Relaxed structures from a DFT study of CH2NHC adsorbed on Ni-terminated δ-Ni2Si(100) (axes b < a < c)

They can include metastable forms and reference structures, such as a clean host or a free molecule. Learned potentials proposed many of the starting structures, and made any amorphous part.

A slab (C2H3NNi48Si24), relaxed in rev-vdW-DF2 with the first 32 atoms held:
78
Lattice="10.2355 0 0 -0.551 10.2207 0 0 0 22.5" pbc="T T F"
Ni 0.311 1.679 6
Ni 7.85 4.234 6
Ni 5.154 6.789 6
Ni 2.457 9.344 6
Ni 4.737 0.949 6.646
Ni 2.041 3.504 6.646
Ni 9.58 6.059 6.646
Ni 6.883 8.614 6.646
Si 9.008 0.055 6.872
Si 6.311 2.61 6.872
Si 3.615 5.165 6.872
Si 0.918 7.72 6.872
Si 2.542 1.332 7.232
Si -0.155 3.887 7.232
Si 7.384 6.443 7.232
Si 4.687 8.998 7.232
Ni 8.507 2.226 7.459
Ni 5.81 4.782 7.459
Ni 3.114 7.337 7.459
Ni 0.417 9.892 7.459
Ni 6.777 0.401 8.104
Ni 4.081 2.956 8.104
Ni 1.384 5.511 8.104
Ni 8.923 8.067 8.104
Ni 0.762 2.154 8.508
Ni 8.3 4.709 8.508
Ni 5.604 7.264 8.508
Ni 2.907 9.819 8.508
Ni 9.268 0.329 9.154
Ni 6.571 2.884 9.154
Ni 3.874 5.439 9.154
Ni 1.178 7.994 9.154
Si 4.993 1.211 9.327
Si 2.288 3.779 9.335
Si 9.833 6.337 9.363
Si 7.147 8.87 9.356
Si 6.063 5.05 9.706
Si 8.742 2.473 9.776
Si 3.353 7.582 9.794
Si 0.655 10.135 9.789
Ni 2.792 1.596 9.921
Ni 0.071 4.139 9.95
Ni 4.922 9.238 9.949
Ni 7.622 6.684 9.973
Ni 7.227 0.771 10.542
Ni 4.525 3.489 10.545
Ni 1.778 5.978 10.527
Ni 9.352 8.507 10.542
Ni 0.39 1.736 11.015
Ni 7.788 4.284 11.078
Ni 5.203 6.675 11.115
Ni 2.512 9.424 11.05
Ni 4.72 0.967 11.567
Ni 2.05 3.488 11.572
Ni 9.547 6.019 11.6
Ni 6.829 8.567 11.588
Si 6.304 2.584 11.859
Si 3.563 5.147 12.116
Ni 8.524 2.176 12.156
Ni 3.077 7.352 12.199
Ni 0.385 9.876 12.215
Si 2.53 1.341 12.269
Si -0.16 3.87 12.288
Si 7.344 6.395 12.327
Si 0.835 7.651 12.296
Si 4.681 8.996 12.284
Si 8.368 10.171 12.268
Ni 5.792 4.722 12.704
Ni 4.086 2.98 12.947
Ni 1.375 5.476 12.885
Ni 8.873 8.019 12.899
Ni 6.733 0.412 12.969
C 5.581 3.363 13.971
C 6.221 1.138 14.765
N 6.315 2.587 14.75
H 5.185 0.837 14.957
H 7.186 2.981 15.123
H 6.904 0.732 15.524

A slab (C2H3NNi48Si24), relaxed in rev-vdW-DF2 with the first 32 atoms held:
78
Lattice="10.2355 0 0 -0.551 10.2207 0 0 0 22.5" pbc="T T F"
Ni 0.311 1.679 6
Ni 7.85 4.234 6
Ni 5.154 6.789 6
Ni 2.457 9.344 6
Ni 4.737 0.949 6.646
Ni 2.041 3.504 6.646
Ni 9.58 6.059 6.646
Ni 6.883 8.614 6.646
Si 9.008 0.055 6.872
Si 6.311 2.61 6.872
Si 3.615 5.165 6.872
Si 0.918 7.72 6.872
Si 2.542 1.332 7.232
Si -0.155 3.887 7.232
Si 7.384 6.443 7.232
Si 4.687 8.998 7.232
Ni 8.507 2.226 7.459
Ni 5.81 4.782 7.459
Ni 3.114 7.337 7.459
Ni 0.417 9.892 7.459
Ni 6.777 0.401 8.104
Ni 4.081 2.956 8.104
Ni 1.384 5.511 8.104
Ni 8.923 8.067 8.104
Ni 0.762 2.154 8.508
Ni 8.3 4.709 8.508
Ni 5.604 7.264 8.508
Ni 2.907 9.819 8.508
Ni 9.268 0.329 9.154
Ni 6.571 2.884 9.154
Ni 3.874 5.439 9.154
Ni 1.178 7.994 9.154
Si 2.299 3.774 9.348
Si 5.001 1.212 9.385
Si 9.837 6.335 9.37
Si 7.136 8.896 9.354
Si 8.742 2.472 9.77
Si 6.03 5.028 9.778
Si 3.33 7.574 9.768
Si 0.659 10.127 9.787
Ni 2.784 1.577 9.938
Ni 0.07 4.127 9.942
Ni 7.613 6.706 9.924
Ni 4.925 9.238 9.98
Ni 4.515 3.383 10.539
Ni 1.768 5.915 10.512
Ni 7.223 0.851 10.55
Ni 9.33 8.536 10.553
Ni 0.379 1.713 11.044
Ni 7.872 4.297 11.015
Ni 5.163 6.834 11.03
Ni 2.527 9.392 11.057
Ni 4.755 0.871 11.646
Ni 2.038 3.478 11.582
Ni 9.537 6.057 11.611
Ni 6.811 8.565 11.63
Ni 3.003 7.262 12.129
Si 9.039 0.082 12.171
Ni 8.511 2.274 12.187
Si 6.242 2.594 12.184
Ni 5.761 4.772 12.221
Si 7.353 6.376 12.231
Ni 0.434 9.845 12.235
Si 2.556 1.307 12.268
Si -0.142 3.888 12.271
Si 3.541 5.085 12.306
Si 0.799 7.628 12.316
Si 4.603 8.883 12.38
Ni 6.843 0.516 12.912
Ni 4.056 2.914 12.91
Ni 1.352 5.465 12.916
Ni 8.793 8.056 12.96
C 7.351 9.181 13.43
C 5.07 8.677 14.283
N 6.356 9.411 14.399
H 5.194 7.612 14.549
H 4.332 9.149 14.949
H 6.676 9.646 15.344

A slab (C2H3NNi48Si24), relaxed in rev-vdW-DF2 with the first 32 atoms held:
78
Lattice="10.2355 0 0 -0.551 10.2207 0 0 0 22.5" pbc="T T F"
Ni 0.311 1.679 6
Ni 7.85 4.234 6
Ni 5.154 6.789 6
Ni 2.457 9.344 6
Ni 4.737 0.949 6.646
Ni 2.041 3.504 6.646
Ni 9.58 6.059 6.646
Ni 6.883 8.614 6.646
Si 9.008 0.055 6.872
Si 6.311 2.61 6.872
Si 3.615 5.165 6.872
Si 0.918 7.72 6.872
Si 2.542 1.332 7.232
Si -0.155 3.887 7.232
Si 7.384 6.443 7.232
Si 4.687 8.998 7.232
Ni 8.507 2.226 7.459
Ni 5.81 4.782 7.459
Ni 3.114 7.337 7.459
Ni 0.417 9.892 7.459
Ni 6.777 0.401 8.104
Ni 4.081 2.956 8.104
Ni 1.384 5.511 8.104
Ni 8.923 8.067 8.104
Ni 0.762 2.154 8.508
Ni 8.3 4.709 8.508
Ni 5.604 7.264 8.508
Ni 2.907 9.819 8.508
Ni 9.268 0.329 9.154
Ni 6.571 2.884 9.154
Ni 3.874 5.439 9.154
Ni 1.178 7.994 9.154
Si 4.995 1.225 9.348
Si 9.843 6.318 9.305
Si 7.137 8.894 9.339
Si 2.295 3.776 9.374
Si 8.729 2.456 9.784
Si 6.043 5.014 9.791
Si 3.343 7.584 9.778
Si 0.63 10.132 9.798
Ni 2.774 1.576 9.922
Ni 7.628 6.696 9.893
Ni 4.91 9.243 9.923
Ni 0.078 4.129 9.974
Ni 7.165 0.824 10.525
Ni 4.484 3.403 10.54
Ni 1.829 5.946 10.508
Ni 9.333 8.489 10.589
Ni 0.362 1.734 11.045
Ni 7.913 4.271 11.049
Ni 5.203 6.825 11.03
Ni 2.475 9.399 11.042
Ni 9.61 6.054 11.525
Ni 4.707 0.929 11.577
Ni 1.987 3.512 11.623
Ni 6.87 8.59 11.563
Ni 8.444 2.115 12.18
Ni 5.807 4.745 12.216
Si 3.583 5.101 12.249
Si 7.368 6.431 12.18
Ni 3.11 7.322 12.193
Si 0.87 7.733 12.181
Ni 0.368 9.907 12.248
Si 2.522 1.342 12.259
Si 6.237 2.53 12.3
Si 9.992 3.759 12.332
Si 4.671 8.982 12.251
Si 8.367 10.143 12.359
Ni 6.72 0.346 12.907
Ni 4.049 2.926 12.906
Ni 1.39 5.611 12.877
Ni 8.883 7.959 13.026
C -0.157 5.019 13.678
N 9.279 5.582 14.57
C 9.213 7.016 14.784
H 8.467 5.044 14.895
H -0.058 7.396 15.146
H 8.412 7.237 15.502

A slab (C2H3NNi48Si24), relaxed in rev-vdW-DF2 with the first 32 atoms held:
78
Lattice="10.2355 0 0 -0.551 10.2207 0 0 0 22.5" pbc="T T F"
Ni 0.311 1.679 6
Ni 7.85 4.234 6
Ni 5.154 6.789 6
Ni 2.457 9.344 6
Ni 4.737 0.949 6.646
Ni 2.041 3.504 6.646
Ni 9.58 6.059 6.646
Ni 6.883 8.614 6.646
Si 9.008 0.055 6.872
Si 6.311 2.61 6.872
Si 3.615 5.165 6.872
Si 0.918 7.72 6.872
Si 2.542 1.332 7.232
Si -0.155 3.887 7.232
Si 7.384 6.443 7.232
Si 4.687 8.998 7.232
Ni 8.507 2.226 7.459
Ni 5.81 4.782 7.459
Ni 3.114 7.337 7.459
Ni 0.417 9.892 7.459
Ni 6.777 0.401 8.104
Ni 4.081 2.956 8.104
Ni 1.384 5.511 8.104
Ni 8.923 8.067 8.104
Ni 0.762 2.154 8.508
Ni 8.3 4.709 8.508
Ni 5.604 7.264 8.508
Ni 2.907 9.819 8.508
Ni 9.268 0.329 9.154
Ni 6.571 2.884 9.154
Ni 3.874 5.439 9.154
Ni 1.178 7.994 9.154
Si 4.996 1.219 9.31
Si 9.843 6.329 9.334
Si 2.295 3.781 9.352
Si 7.151 8.894 9.402
Si 8.751 2.444 9.774
Si 6.054 5.022 9.792
Si 3.342 7.581 9.79
Si 0.615 10.158 9.796
Ni 2.779 1.583 9.908
Ni 7.628 6.692 9.934
Ni 4.913 9.231 9.929
Ni 0.08 4.132 9.963
Ni 7.143 0.826 10.498
Ni 4.497 3.413 10.528
Ni 1.812 5.957 10.518
Ni 9.365 8.502 10.552
Ni 5.221 6.833 11.028
Ni 0.411 1.804 11.079
Ni 7.916 4.187 11.083
Ni 2.387 9.385 11.077
Ni 4.71 0.924 11.521
Ni 2.058 3.547 11.597
Ni 9.581 6.028 11.564
Ni 6.859 8.573 11.641
Ni 8.507 2.015 12.146
Si 2.579 1.331 12.23
Si 6.276 2.554 12.166
Ni 5.789 4.756 12.216
Ni 3.123 7.311 12.191
Si 0.881 7.727 12.195
Si 4.628 8.998 12.248
Si 7.407 6.361 12.252
Ni 0.28 9.96 12.314
Si -0.162 3.946 12.373
Si 3.575 5.096 12.362
Si 8.211 9.996 12.782
Ni 6.635 0.394 12.917
Ni 4.094 2.901 12.899
Ni 1.403 5.603 12.873
Ni 8.938 7.922 12.948
C 10.074 1.245 13.004
N 0.147 1.926 14.158
C 9.97 3.304 14.261
H 8.924 3.407 14.6
H 0.962 1.628 14.695
H 0.394 3.848 14.956

A slab (C2H3NNi48Si24), relaxed in rev-vdW-DF2 with the first 32 atoms held:
78
Lattice="10.2355 0 0 -0.551 10.2207 0 0 0 22.5" pbc="T T F"
Ni 0.311 1.679 6
Ni 7.85 4.234 6
Ni 5.154 6.789 6
Ni 2.457 9.344 6
Ni 4.737 0.949 6.646
Ni 2.041 3.504 6.646
Ni 9.58 6.059 6.646
Ni 6.883 8.614 6.646
Si 9.008 0.055 6.872
Si 6.311 2.61 6.872
Si 3.615 5.165 6.872
Si 0.918 7.72 6.872
Si 2.542 1.332 7.232
Si -0.155 3.887 7.232
Si 7.384 6.443 7.232
Si 4.687 8.998 7.232
Ni 8.507 2.226 7.459
Ni 5.81 4.782 7.459
Ni 3.114 7.337 7.459
Ni 0.417 9.892 7.459
Ni 6.777 0.401 8.104
Ni 4.081 2.956 8.104
Ni 1.384 5.511 8.104
Ni 8.923 8.067 8.104
Ni 0.762 2.154 8.508
Ni 8.3 4.709 8.508
Ni 5.604 7.264 8.508
Ni 2.907 9.819 8.508
Ni 9.268 0.329 9.154
Ni 6.571 2.884 9.154
Ni 3.874 5.439 9.154
Ni 1.178 7.994 9.154
Si 5.002 1.205 9.336
Si 2.288 3.765 9.338
Si 9.825 6.335 9.3
Si 7.137 8.892 9.356
Si 6.056 5.046 9.749
Si 3.367 7.598 9.719
Si 8.747 2.475 9.787
Si 0.666 10.143 9.796
Ni 2.793 1.581 9.941
Ni 0.08 4.151 9.931
Ni 7.616 6.7 9.927
Ni 4.924 9.237 9.969
Ni 7.223 0.827 10.533
Ni 4.579 3.385 10.544
Ni 9.319 8.55 10.525
Ni 1.808 6.026 10.55
Ni 0.396 1.775 11.024
Ni 7.796 4.26 11.078
Ni 5.131 6.778 11.07
Ni 2.509 9.217 11.132
Ni 9.554 6.041 11.516
Ni 4.693 0.906 11.566
Ni 2.027 3.529 11.594
Ni 6.84 8.561 11.593
Si 3.615 5.13 11.801
Si 6.294 2.514 12.14
Si 0.862 7.713 12.101
Ni 8.527 2.178 12.206
Si 7.373 6.401 12.245
Ni 0.374 9.922 12.196
Si 2.553 1.347 12.284
Si -0.188 3.91 12.283
Si 4.642 8.945 12.311
Si 8.361 10.167 12.299
Ni 5.785 4.745 12.516
Ni 3.127 7.194 12.626
Ni 6.716 0.356 12.882
Ni 8.911 7.999 12.872
Ni 4.176 2.951 12.955
Ni 1.25 5.59 12.975
C 2.846 5.81 13.865
H 5.566 5.099 14.312
C 4.74 4.316 14.375
N 3.501 5.001 14.7
H 5.034 3.65 15.2
H 2.931 4.533 15.41
